Relaxed structures from a DFT study of Ni on Hf's site in free-standing monolayer 1T-HfS2

They can include metastable forms and reference structures, such as a clean host or a free molecule. Learned potentials proposed many of the starting structures, and made any amorphous part.

A slab (Hf35NiS72, charge +1, net moment 1 μB), relaxed in HSE06:
108
Lattice="21.8967 0 0 -10.9484 18.9631 0 0 0 19" pbc="T T F"
S 3.659 4.17 7.921
S -0.111 4.265 7.973
S 18.128 4.274 8.046
S 5.462 7.348 8.035
S -1.88 7.409 8.044
S 1.83 7.393 7.997
S 0.005 10.561 8.047
S 3.664 10.552 8.047
S 1.753 0.779 8.097
S 5.454 0.988 8.105
S 9.135 1.03 8.112
S 12.815 1.048 8.134
S 7.278 4.174 8.071
S 10.939 4.194 8.106
S 14.583 4.208 8.135
S 9.112 7.35 8.073
S 12.755 7.362 8.101
S 16.375 7.396 8.082
S 7.302 10.528 8.062
S 10.948 10.517 8.083
S 14.585 10.533 8.09
S -3.665 10.555 8.08
S -5.466 13.695 8.116
S -1.813 13.709 8.095
S 1.85 13.719 8.085
S 5.509 13.728 8.085
S 9.148 13.681 8.075
S 12.792 13.694 8.119
S -7.284 16.795 8.148
S -3.643 16.831 8.12
S 11.025 16.817 8.11
S 0.025 16.859 8.116
S 3.701 16.885 8.133
S 16.549 1.039 8.219
S 7.35 16.984 8.18
S 20.461 1.153 8.581
Hf 1.841 3.124 9.18
Hf 3.638 6.31 9.446
Hf 0.017 6.371 9.396
Hf 5.46 3.099 9.483
Hf 9.106 3.142 9.526
Hf 19.877 3.468 9.478
Hf 7.274 6.294 9.489
Hf 10.917 6.317 9.529
Hf -3.73 6.464 9.517
Hf -5.506 9.535 9.523
Hf -1.814 9.521 9.473
Hf 1.833 9.501 9.462
Hf 5.483 9.475 9.477
Hf 9.113 9.467 9.502
Hf 12.753 9.477 9.532
Hf -7.301 12.645 9.538
Hf 3.671 12.642 9.504
Hf 7.331 12.64 9.516
Hf 10.962 12.626 9.522
Hf -3.637 12.652 9.53
Hf 0.017 12.661 9.508
Hf -1.806 15.801 9.55
Hf 1.856 15.805 9.539
Hf 5.526 15.783 9.539
Hf 9.196 15.802 9.506
Ni -10.725 18.609 9.524
Hf -3.67 18.935 9.533
Hf 14.599 0.001 9.564
Hf 12.743 3.165 9.559
Hf 16.355 3.176 9.614
Hf 14.554 6.336 9.556
Hf -9.09 15.778 9.632
Hf -5.456 15.784 9.578
Hf -7.348 18.885 9.586
Hf -0.007 18.952 9.552
Hf 7.298 18.948 9.781
S -0.292 1.749 10.331
S 3.489 2.151 10.842
S 1.767 5.128 10.767
S 7.249 2.102 10.95
S 5.413 5.235 10.887
S 9.084 5.256 10.946
S -1.815 5.37 10.949
S 0.014 8.422 10.883
S 3.628 8.379 10.884
S 7.273 8.402 10.919
S -1.796 11.584 10.941
S 1.848 11.577 10.922
S 5.481 11.563 10.923
S 9.122 11.564 10.945
S 9.396 17.874 10.905
S 10.926 2.103 10.979
S 14.578 2.109 11.015
S 18.254 2.229 11.016
S 12.746 5.272 10.982
S 16.418 5.322 10.977
S 10.924 8.417 10.955
S 14.59 8.442 10.966
S -3.64 8.473 10.955
S -5.458 11.584 10.973
S 12.772 11.57 10.966
S -7.259 14.695 11.021
S -3.612 14.73 10.99
S 0.035 14.741 10.966
S 3.692 14.746 10.957
S 7.339 14.736 10.95
S 10.948 14.698 10.989
S -5.45 17.893 11.002
S -1.811 17.906 10.98
S 1.858 17.908 10.988
S -9.075 17.843 11.053
S 5.514 17.894 11.079

A slab (Hf35NiS72), relaxed in HSE06:
108
Lattice="21.8967 0 0 -10.9484 18.9631 0 0 0 19" pbc="T T F"
S 5.441 1.041 8.049
S 3.623 4.19 8.045
S 18.273 4.189 8.049
S 1.648 0.949 8.15
S 9.116 1.043 8.067
S 12.784 1.043 8.072
S 16.456 1.039 8.059
S 0 4.212 8.055
S 7.296 4.212 8.052
S 10.95 4.211 8.06
S 14.602 4.211 8.056
S -1.819 7.369 8.071
S 1.819 7.37 8.071
S 5.464 7.374 8.063
S 9.123 7.379 8.061
S 12.775 7.378 8.061
S 16.433 7.372 8.063
S -3.647 10.539 8.076
S 0.001 10.537 8.08
S 3.648 10.541 8.081
S 10.948 10.542 8.063
S 14.599 10.549 8.069
S 7.298 10.551 8.073
S -5.478 13.705 8.081
S -1.825 13.698 8.084
S 1.828 13.698 8.09
S 5.478 13.707 8.091
S 9.131 13.732 8.065
S 12.764 13.731 8.061
S -7.301 16.854 8.066
S -3.658 16.852 8.08
S 0.002 16.851 8.085
S 3.661 16.853 8.091
S 7.299 16.854 8.076
S 20.244 0.95 8.152
S 10.946 17.058 8.161
Ni -0.001 0 9.488
Hf 3.601 0 9.487
Hf 7.281 0 9.496
Hf 10.949 0 9.505
Hf 14.617 0.001 9.507
Hf 18.296 0.001 9.497
Hf -1.8 3.117 9.485
Hf 1.799 3.119 9.481
Hf 5.456 3.151 9.471
Hf 9.118 3.159 9.487
Hf 12.778 3.159 9.491
Hf 16.439 3.152 9.477
Hf -3.64 6.304 9.49
Hf 0 6.302 9.504
Hf 3.64 6.305 9.489
Hf 7.295 6.317 9.486
Hf 10.949 6.321 9.491
Hf 14.602 6.318 9.488
Hf -5.474 9.481 9.499
Hf -1.824 9.476 9.508
Hf 1.824 9.476 9.509
Hf 5.475 9.482 9.503
Hf 9.125 9.487 9.495
Hf 12.772 9.488 9.493
Hf -3.654 12.646 9.513
Hf 0 12.642 9.517
Hf 3.654 12.646 9.523
Hf -7.307 12.658 9.502
Hf 7.309 12.658 9.509
Hf 10.948 12.661 9.488
Hf -9.148 15.842 9.497
Hf -5.491 15.813 9.516
Hf -1.83 15.805 9.517
Hf 1.83 15.805 9.523
Hf 5.49 15.813 9.53
Hf 9.145 15.845 9.505
S 0.001 1.905 10.82
S -9.302 18.016 10.824
S 9.303 18.015 10.831
S 3.644 2.106 10.913
S 7.285 2.109 10.914
S 10.947 2.113 10.925
S 14.611 2.112 10.921
S 18.255 2.108 10.921
S -1.815 5.229 10.927
S 1.816 5.228 10.926
S 5.467 5.256 10.911
S 9.12 5.266 10.92
S 12.776 5.267 10.922
S 16.43 5.258 10.915
S -3.651 8.412 10.928
S 0 8.417 10.936
S 3.651 8.41 10.929
S 7.301 8.423 10.925
S 10.949 8.429 10.925
S 14.596 8.426 10.924
S -5.487 11.592 10.934
S -1.829 11.584 10.942
S 1.826 11.583 10.946
S 5.488 11.591 10.941
S 9.132 11.597 10.927
S 12.768 11.598 10.924
S -7.327 14.777 10.94
S -3.658 14.753 10.945
S -0.002 14.752 10.949
S 7.33 14.775 10.95
S 10.951 14.755 10.93
S -5.514 17.924 10.935
S -1.839 17.921 10.935
S 1.835 17.921 10.941
S 5.513 17.925 10.946
S 3.656 14.752 10.955

A slab (Hf35NiS72, net moment 2 μB), relaxed in HSE06:
108
Lattice="21.8967 0 0 -10.9484 18.9631 0 0 0 19" pbc="T T F"
S 20.054 1.065 7.923
S 12.762 1.047 8.048
S 16.387 1.06 7.982
S 0.033 4.212 8.018
S 10.93 4.216 8.049
S 14.573 4.229 8.017
S 18.224 4.241 7.984
S 12.763 7.389 8.049
S 16.422 7.387 8.048
S 7.318 16.828 8.016
S 5.417 1.013 8.128
S 9.105 1.043 8.076
S 3.628 4.177 8.072
S 7.279 4.203 8.068
S -1.818 7.377 8.055
S 1.824 7.366 8.067
S 5.459 7.369 8.067
S 9.111 7.381 8.057
S -3.645 10.544 8.078
S 0.003 10.535 8.076
S 3.648 10.536 8.071
S 7.296 10.551 8.066
S 10.948 10.557 8.068
S 14.598 10.556 8.076
S -5.472 13.715 8.112
S -1.826 13.697 8.093
S 1.827 13.693 8.075
S 5.481 13.7 8.066
S 9.145 13.733 8.071
S 12.78 13.765 8.127
S -3.665 16.845 8.113
S -0.006 16.848 8.077
S 3.651 16.85 8.054
S 1.704 0.923 8.195
S -7.302 16.859 8.171
S 11.001 17.027 8.194
Hf 18.314 0.037 9.339
Hf 20.073 3.083 9.342
Hf 16.427 3.158 9.416
Ni 0 0 9.5
Hf 7.275 0 9.525
Hf 10.949 0 9.498
Hf 14.623 0 9.474
Hf 1.77 3.067 9.5
Hf 5.442 3.136 9.505
Hf 9.11 3.158 9.494
Hf 12.771 3.159 9.465
Hf -3.637 6.3 9.475
Hf -0.005 6.281 9.495
Hf 3.629 6.285 9.499
Hf 7.284 6.316 9.489
Hf 10.942 6.325 9.48
Hf 14.598 6.324 9.466
Hf -5.474 9.481 9.498
Hf -1.82 9.469 9.504
Hf 1.828 9.466 9.507
Hf 5.474 9.481 9.498
Hf 9.121 9.497 9.489
Hf 12.768 9.495 9.493
Hf -3.649 12.639 9.531
Hf 0.007 12.638 9.515
Hf 3.665 12.647 9.506
Hf -7.311 12.663 9.524
Hf 7.32 12.678 9.498
Hf 10.954 12.682 9.504
Hf -1.822 15.804 9.531
Hf 1.839 15.805 9.502
Hf 5.506 15.827 9.492
Hf 9.177 15.897 9.5
Hf -5.478 15.805 9.582
Hf -9.125 15.879 9.658
Hf -7.366 18.926 9.66
S -0.052 1.936 10.806
S 18.25 2.104 10.829
S 9.244 18.04 10.806
S 7.298 2.114 10.943
S 10.955 2.115 10.919
S 14.613 2.118 10.885
S -1.831 5.199 10.872
S 1.804 5.231 10.927
S 16.421 5.248 10.886
S 5.468 5.263 10.931
S 9.122 5.27 10.921
S 12.774 5.266 10.903
S -3.65 8.408 10.921
S 0.001 8.407 10.929
S 3.653 8.412 10.93
S 7.301 8.427 10.924
S 10.945 8.428 10.92
S 14.594 8.419 10.919
S -5.473 11.575 10.949
S -1.813 11.574 10.948
S 1.838 11.582 10.938
S 5.49 11.594 10.929
S 9.124 11.596 10.93
S 12.766 11.586 10.942
S 0.019 14.747 10.947
S 3.669 14.759 10.928
S 7.319 14.785 10.926
S -1.812 17.916 10.949
S 1.843 17.919 10.921
S 5.531 17.949 10.87
S 3.632 2.135 10.982
S -7.275 14.722 11.015
S -3.623 14.734 10.98
S 10.916 14.751 10.981
S -5.438 17.902 11.017
S -9.105 17.898 11.077

A slab (Hf35NiS72, net moment 2 μB), relaxed in HSE06:
108
Lattice="21.8967 0 0 -10.9484 18.9631 0 0 0 19" pbc="T T F"
S 1.838 0.92 7.916
S 3.682 4.224 7.887
S 5.503 1.022 8
S 7.298 4.198 8.026
S -0.125 4.276 7.954
S -1.874 7.405 8.036
S 1.834 7.402 7.995
S 5.466 7.366 8.034
S 0.01 10.556 8.039
S -7.287 16.784 8.012
S -3.628 16.831 8.043
S 9.153 1.04 8.059
S 12.824 1.048 8.112
S 10.953 4.202 8.078
S 14.598 4.204 8.125
S 18.146 4.251 8.056
S 9.119 7.362 8.062
S 12.764 7.361 8.086
S 16.383 7.385 8.066
S -3.661 10.543 8.053
S 7.299 10.533 8.076
S 10.942 10.517 8.076
S 14.589 10.515 8.064
S 3.666 10.555 8.056
S 12.783 13.641 8.065
S -5.465 13.677 8.054
S -1.805 13.698 8.057
S 1.857 13.714 8.082
S 5.504 13.735 8.11
S 9.123 13.702 8.117
S 10.959 16.717 8.05
S 0.037 16.855 8.08
S 3.711 16.872 8.137
S 7.348 16.992 8.244
S 16.566 1.02 8.257
S 20.495 1.114 8.64
Hf 1.848 3.102 9.101
Hf 5.462 3.109 9.415
Hf 3.638 6.304 9.446
Hf 0.028 6.358 9.395
Hf -7.378 18.924 9.384
Hf 9.111 3.141 9.481
Hf 12.753 3.16 9.534
Hf -1.989 3.444 9.502
Hf 7.278 6.3 9.468
Hf 10.924 6.318 9.51
Hf 14.565 6.327 9.542
Hf -3.722 6.446 9.502
Hf -5.505 9.534 9.501
Hf -1.815 9.513 9.461
Hf 1.834 9.499 9.467
Hf 5.484 9.48 9.489
Hf 9.117 9.474 9.504
Hf 12.76 9.483 9.514
Hf 3.673 12.643 9.519
Hf 10.955 12.642 9.508
Hf -7.31 12.661 9.499
Hf -3.645 12.654 9.486
Hf 0.014 12.662 9.492
Hf 7.337 12.654 9.535
Hf -9.129 15.812 9.496
Hf -5.477 15.796 9.488
Hf -1.815 15.805 9.494
Hf 1.853 15.81 9.532
Ni -10.695 18.532 9.493
Hf -3.679 18.936 9.461
Hf -0.003 18.953 9.511
Hf 14.619 0.001 9.556
Hf 16.376 3.154 9.608
Hf 5.525 15.787 9.585
Hf 9.196 15.852 9.61
Hf 7.339 18.913 9.901
S -0.266 1.766 10.356
S 1.782 5.125 10.745
S 3.507 2.131 10.754
S 7.249 2.099 10.889
S 10.921 2.102 10.945
S 5.43 5.222 10.863
S 9.091 5.248 10.919
S -1.805 5.373 10.948
S 0.009 8.423 10.878
S 3.629 8.381 10.889
S 7.281 8.395 10.92
S 10.935 8.414 10.944
S 14.595 8.442 10.95
S -3.639 8.467 10.938
S -5.454 11.587 10.937
S -1.809 11.591 10.916
S 1.833 11.579 10.924
S 5.472 11.557 10.941
S 12.783 11.572 10.944
S -7.259 14.715 10.931
S -3.632 14.746 10.922
S 0.012 14.747 10.938
S -9.009 17.83 10.942
S -5.48 17.913 10.879
S -1.825 17.908 10.923
S 14.569 2.112 11.007
S 18.257 2.246 11.049
S 12.749 5.268 10.964
S 16.42 5.325 10.969
S 9.134 11.559 10.954
S 3.664 14.742 10.973
S 7.313 14.708 10.996
S 11.005 14.703 10.982
S 1.835 17.912 10.967
S 9.232 17.829 11.081
S 5.449 17.885 11.113

A slab (Hf35NiS72, charge -1, net moment 1 μB), relaxed in r2SCAN+rVV10:
108
Lattice="21.7999 0 0 -10.8999 18.8793 0 0 0 19" pbc="T T F"
S 19.996 1.042 7.936
S 12.705 1.037 8.042
S 16.323 1.048 7.98
S 0.036 4.197 8.017
S 10.882 4.195 8.036
S 14.513 4.207 8.004
S 18.154 4.221 7.98
S 9.071 7.35 8.046
S 12.709 7.358 8.037
S 16.355 7.359 8.042
S 7.284 16.753 8.018
S 5.395 1.008 8.121
S 9.064 1.033 8.074
S 3.613 4.161 8.068
S 7.248 4.184 8.059
S -1.805 7.348 8.058
S 1.815 7.339 8.071
S 5.432 7.338 8.063
S -3.626 10.502 8.086
S 0.003 10.491 8.086
S 3.628 10.492 8.077
S 7.261 10.505 8.062
S 10.902 10.511 8.059
S 14.537 10.514 8.074
S -1.818 13.636 8.107
S 1.816 13.631 8.086
S 5.453 13.639 8.07
S -5.444 13.656 8.122
S 9.104 13.67 8.068
S 12.725 13.705 8.124
S -3.648 16.767 8.12
S -0.008 16.769 8.085
S 3.635 16.77 8.057
S 1.697 0.922 8.185
S -7.269 16.781 8.172
S 10.949 16.946 8.186
Hf 18.242 0.035 9.347
Hf 19.994 3.065 9.345
Hf 16.359 3.142 9.408
Ni 0 -0.001 9.501
Hf 7.239 0.001 9.529
Hf 10.9 0 9.501
Hf 14.561 0 9.473
Hf 1.761 3.051 9.499
Hf 5.416 3.122 9.499
Hf 9.069 3.143 9.488
Hf 12.717 3.144 9.455
Hf -3.618 6.27 9.472
Hf -0.004 6.252 9.504
Hf 3.613 6.258 9.503
Hf 7.252 6.287 9.483
Hf 10.895 6.297 9.468
Hf 14.536 6.295 9.456
Hf -5.449 9.44 9.501
Hf -1.813 9.427 9.515
Hf 1.819 9.425 9.518
Hf 5.45 9.441 9.5
Hf 9.081 9.455 9.484
Hf 12.714 9.454 9.488
Hf -7.28 12.61 9.532
Hf -3.636 12.586 9.548
Hf 0.005 12.584 9.533
Hf 3.648 12.593 9.518
Hf 7.289 12.624 9.499
Hf 10.904 12.627 9.498
Hf -1.818 15.736 9.548
Hf 1.83 15.736 9.514
Hf 5.484 15.758 9.502
Hf 9.138 15.832 9.504
Hf -5.461 15.74 9.594
Hf -9.095 15.813 9.657
Hf -7.343 18.847 9.654
S -0.048 1.932 10.814
S 18.17 2.097 10.829
S 9.2 17.957 10.819
S 7.266 2.11 10.944
S 10.908 2.111 10.917
S 14.548 2.113 10.882
S -1.824 5.176 10.879
S 1.797 5.21 10.935
S 5.448 5.241 10.931
S 9.084 5.249 10.915
S 12.717 5.244 10.895
S 16.344 5.224 10.882
S -3.637 8.367 10.929
S -0.001 8.369 10.943
S 3.639 8.375 10.939
S 7.272 8.389 10.924
S 10.896 8.389 10.915
S 14.526 8.378 10.918
S 5.468 11.541 10.938
S 9.085 11.542 10.931
S 12.705 11.532 10.945
S 3.653 14.696 10.942
S 7.287 14.718 10.934
S 1.836 17.847 10.928
S 5.505 17.872 10.88
S 3.617 2.127 10.983
S -5.455 11.522 10.961
S -1.808 11.522 10.966
S 1.83 11.531 10.956
S -7.254 14.66 11.024
S -3.612 14.673 10.998
S 0.018 14.685 10.966
S 10.865 14.683 10.985
S -5.423 17.833 11.022
S -1.805 17.844 10.96
S -9.098 17.84 11.064

A slab (Hf35NiS72, charge -1, net moment 3 μB), relaxed in r2SCAN+rVV10:
108
Lattice="21.7999 0 0 -10.8999 18.8793 0 0 0 19" pbc="T T F"
S 7.265 4.194 8.042
S 10.9 4.191 8.044
S 14.536 4.194 8.044
S 9.08 7.344 8.043
S 12.72 7.343 8.043
S 10.9 10.491 8.04
S 1.782 1.03 8.062
S 5.441 1.037 8.055
S 9.082 1.038 8.06
S 12.719 1.038 8.061
S 16.358 1.037 8.058
S 20.018 1.029 8.064
S 0 4.2 8.062
S 3.618 4.194 8.056
S 18.181 4.194 8.058
S -1.806 7.343 8.08
S 1.805 7.343 8.079
S 5.439 7.345 8.059
S 16.361 7.345 8.06
S -3.625 10.493 8.078
S 0 10.49 8.089
S 3.625 10.493 8.078
S 7.258 10.496 8.059
S 14.542 10.495 8.058
S -5.443 13.644 8.077
S -1.815 13.634 8.088
S 1.815 13.635 8.089
S 5.443 13.644 8.078
S 9.076 13.649 8.054
S 12.723 13.649 8.053
S -7.263 16.78 8.059
S -3.638 16.772 8.077
S 0 16.772 8.078
S 3.638 16.772 8.079
S 7.262 16.78 8.061
S 10.899 16.822 8.062
Ni -0.001 0.001 9.5
Hf 3.512 0 9.497
Hf 7.223 0 9.499
Hf 10.9 0 9.502
Hf 14.577 0 9.502
Hf 18.287 0 9.5
Hf -1.756 3.042 9.5
Hf 1.756 3.042 9.498
Hf 5.414 3.126 9.464
Hf 9.072 3.138 9.478
Hf 12.728 3.138 9.479
Hf 16.385 3.126 9.466
Hf -3.611 6.255 9.502
Hf 0 6.252 9.537
Hf 3.611 6.255 9.5
Hf 7.254 6.287 9.477
Hf 10.9 6.293 9.474
Hf 14.546 6.287 9.479
Hf -5.45 9.44 9.501
Hf -1.818 9.426 9.524
Hf 1.818 9.426 9.524
Hf 5.45 9.44 9.5
Hf 9.082 9.453 9.476
Hf 12.718 9.454 9.476
Hf -7.289 12.624 9.498
Hf -3.646 12.592 9.523
Hf 0 12.586 9.529
Hf 3.646 12.592 9.524
Hf 7.288 12.624 9.499
Hf 10.9 12.627 9.462
Hf -1.828 15.741 9.523
Hf 1.828 15.741 9.525
Hf -9.144 15.837 9.496
Hf -5.486 15.753 9.534
Hf 5.485 15.753 9.536
Hf 9.143 15.837 9.497
S 0.001 2.056 10.934
S 3.637 2.099 10.937
S 7.261 2.107 10.922
S 10.899 2.107 10.925
S 14.538 2.108 10.924
S 18.164 2.099 10.939
S -1.823 5.229 10.945
S 1.823 5.229 10.944
S 5.456 5.235 10.922
S 9.084 5.245 10.913
S 12.715 5.245 10.914
S 16.344 5.235 10.924
S -3.642 8.383 10.942
S 3.642 8.383 10.942
S 7.275 8.386 10.923
S 10.9 8.39 10.912
S 14.524 8.387 10.924
S -5.462 11.535 10.94
S 5.461 11.534 10.941
S 9.095 11.537 10.92
S 12.705 11.537 10.92
S -7.283 14.686 10.941
S 7.283 14.686 10.943
S 10.9 14.68 10.935
S -5.46 17.843 10.942
S -1.82 17.841 10.941
S 1.819 17.841 10.943
S 5.46 17.843 10.944
S 9.119 17.85 10.934
S -9.119 17.851 10.932
S 0 8.388 10.96
S -1.821 11.536 10.958
S 1.82 11.535 10.959
S -3.637 14.686 10.958
S -0.001 14.688 10.959
S 3.636 14.685 10.959

A slab (Hf35NiS72, charge -1, net moment 1 μB), relaxed in HSE06:
108
Lattice="21.8967 0 0 -10.9484 18.9631 0 0 0 19" pbc="T T F"
S 20.061 1.059 7.916
S 12.759 1.044 8.046
S 16.384 1.056 7.975
S 0.039 4.215 8.015
S 10.928 4.215 8.044
S 14.572 4.229 8.008
S 18.226 4.246 7.975
S 12.762 7.391 8.044
S 16.424 7.392 8.046
S 7.318 16.821 8.015
S 5.417 1.009 8.136
S 9.104 1.04 8.079
S 3.63 4.177 8.074
S 7.279 4.202 8.068
S -1.815 7.38 8.057
S 1.824 7.368 8.072
S 5.458 7.369 8.068
S 9.111 7.382 8.055
S -3.643 10.547 8.086
S 0.004 10.536 8.085
S 3.646 10.536 8.078
S 7.295 10.551 8.068
S 10.949 10.557 8.067
S 14.6 10.559 8.079
S -5.469 13.716 8.126
S -1.826 13.696 8.108
S 1.825 13.691 8.085
S 5.479 13.698 8.071
S 9.146 13.73 8.073
S 12.783 13.767 8.136
S -3.665 16.841 8.126
S -0.008 16.844 8.086
S 3.649 16.845 8.057
S 1.713 0.924 8.197
S -7.301 16.858 8.188
S 11.006 17.017 8.196
Hf 18.319 0.039 9.325
Hf 20.074 3.078 9.325
Hf 16.428 3.157 9.403
Ni 0 -0.001 9.5
Hf 7.272 0 9.532
Hf 10.948 0 9.501
Hf 14.624 0 9.47
Hf 1.768 3.063 9.501
Hf 5.44 3.134 9.504
Hf 9.109 3.157 9.492
Hf 12.771 3.158 9.457
Hf -3.636 6.298 9.47
Hf -0.006 6.279 9.499
Hf 3.627 6.283 9.501
Hf 7.283 6.315 9.487
Hf 10.942 6.325 9.475
Hf 14.599 6.324 9.457
Hf -5.474 9.481 9.501
Hf -1.821 9.468 9.511
Hf 1.827 9.465 9.515
Hf 5.474 9.482 9.501
Hf 9.12 9.498 9.487
Hf 12.769 9.496 9.492
Hf -3.651 12.639 9.546
Hf 0.006 12.638 9.528
Hf 3.665 12.648 9.514
Hf -7.312 12.665 9.532
Hf 7.321 12.68 9.5
Hf 10.954 12.684 9.503
Hf -1.824 15.805 9.546
Hf 1.839 15.806 9.511
Hf 5.507 15.829 9.498
Hf 9.18 15.901 9.501
Hf -5.481 15.806 9.598
Hf -9.127 15.885 9.676
Hf -7.372 18.924 9.676
S -0.057 1.945 10.805
S 18.25 2.105 10.813
S 9.234 18.039 10.805
S 7.298 2.118 10.945
S 10.956 2.118 10.916
S 14.613 2.122 10.877
S -1.835 5.196 10.866
S 1.802 5.233 10.929
S 16.417 5.247 10.877
S 5.469 5.264 10.931
S 9.122 5.272 10.917
S 12.774 5.267 10.895
S -3.652 8.404 10.923
S -0.001 8.405 10.935
S 3.653 8.412 10.934
S 7.301 8.427 10.924
S 10.944 8.427 10.917
S 14.591 8.416 10.916
S 1.838 11.581 10.947
S 5.49 11.593 10.933
S 9.123 11.595 10.93
S 12.762 11.583 10.945
S 3.669 14.761 10.934
S 7.318 14.786 10.928
S 1.844 17.923 10.923
S 5.531 17.954 10.866
S 3.63 2.141 10.987
S -5.476 11.571 10.957
S -1.814 11.572 10.959
S -7.278 14.718 11.027
S -3.624 14.734 10.995
S 0.02 14.748 10.958
S 10.909 14.748 10.986
S -5.437 17.907 11.027
S -1.811 17.92 10.957
S -9.115 17.904 11.084

A slab (Hf35NiS72, charge -1, net moment 3 μB), relaxed in HSE06:
108
Lattice="21.8967 0 0 -10.9484 18.9631 0 0 0 19" pbc="T T F"
S 7.297 4.214 8.044
S 10.949 4.21 8.046
S 14.599 4.213 8.05
S 9.12 7.376 8.045
S 12.776 7.376 8.047
S 10.947 10.536 8.043
S 1.802 1.043 8.068
S 5.467 1.043 8.057
S 9.123 1.044 8.06
S 12.775 1.044 8.065
S 16.426 1.044 8.065
S 20.084 1.047 8.067
S -0.003 4.22 8.069
S 3.634 4.216 8.06
S 18.257 4.215 8.066
S -1.815 7.376 8.084
S 1.811 7.377 8.082
S 5.463 7.38 8.061
S 16.432 7.377 8.065
S -3.642 10.539 8.079
S -0.001 10.536 8.091
S 3.64 10.541 8.08
S 7.289 10.541 8.061
S 14.606 10.54 8.061
S -5.468 13.703 8.078
S -1.824 13.695 8.088
S 1.823 13.695 8.091
S 5.465 13.706 8.082
S 9.114 13.707 8.059
S 12.779 13.707 8.058
S -3.653 16.846 8.077
S 0.001 16.847 8.08
S 3.653 16.847 8.084
S -7.294 16.853 8.062
S 7.291 16.855 8.068
S 10.946 16.881 8.067
Ni -0.001 0.003 9.5
Hf 3.534 0 9.498
Hf 7.258 0 9.495
Hf 10.949 0 9.5
Hf 14.639 0 9.505
Hf 18.363 0 9.506
Hf -1.766 3.06 9.507
Hf 1.766 3.059 9.503
Hf 5.439 3.141 9.463
Hf 16.456 3.141 9.473
Hf 9.112 3.153 9.476
Hf 12.783 3.153 9.481
Hf -3.628 6.285 9.505
Hf 0.001 6.281 9.538
Hf 3.629 6.285 9.499
Hf 7.286 6.316 9.475
Hf 10.948 6.321 9.472
Hf 14.609 6.316 9.481
Hf -5.474 9.481 9.5
Hf -1.825 9.468 9.523
Hf 1.827 9.468 9.523
Hf 5.474 9.481 9.5
Hf 9.122 9.495 9.475
Hf 12.774 9.495 9.477
Hf -3.661 12.647 9.519
Hf 0.001 12.642 9.527
Hf 3.662 12.647 9.524
Hf -7.32 12.678 9.496
Hf 7.32 12.677 9.498
Hf 10.947 12.682 9.462
Hf -5.508 15.822 9.53
Hf -1.835 15.81 9.52
Hf 1.836 15.81 9.524
Hf 5.508 15.822 9.539
Hf -9.183 15.903 9.498
Hf 9.18 15.904 9.502
S 0.002 2.085 10.939
S 3.658 2.109 10.935
S 7.296 2.116 10.916
S 10.947 2.116 10.92
S 14.601 2.117 10.924
S 18.243 2.11 10.942
S -1.83 5.258 10.944
S 1.835 5.258 10.942
S 5.483 5.258 10.917
S 9.126 5.268 10.908
S 12.772 5.269 10.912
S 16.416 5.261 10.924
S -3.657 8.423 10.939
S 3.66 8.422 10.937
S 7.309 8.423 10.919
S 10.949 8.426 10.908
S 14.59 8.425 10.921
S -5.483 11.586 10.936
S 5.485 11.584 10.937
S 9.136 11.586 10.917
S 12.763 11.587 10.916
S -7.308 14.747 10.937
S 7.314 14.746 10.941
S 10.951 14.741 10.935
S -9.136 17.917 10.937
S -5.477 17.92 10.937
S -1.827 17.919 10.935
S 1.825 17.919 10.94
S 5.48 17.92 10.944
S 9.146 17.92 10.936
S 0.002 8.427 10.956
S -1.828 11.587 10.953
S 1.829 11.587 10.954
S -3.65 14.75 10.952
S 3.651 14.749 10.957
S 0 14.753 10.953
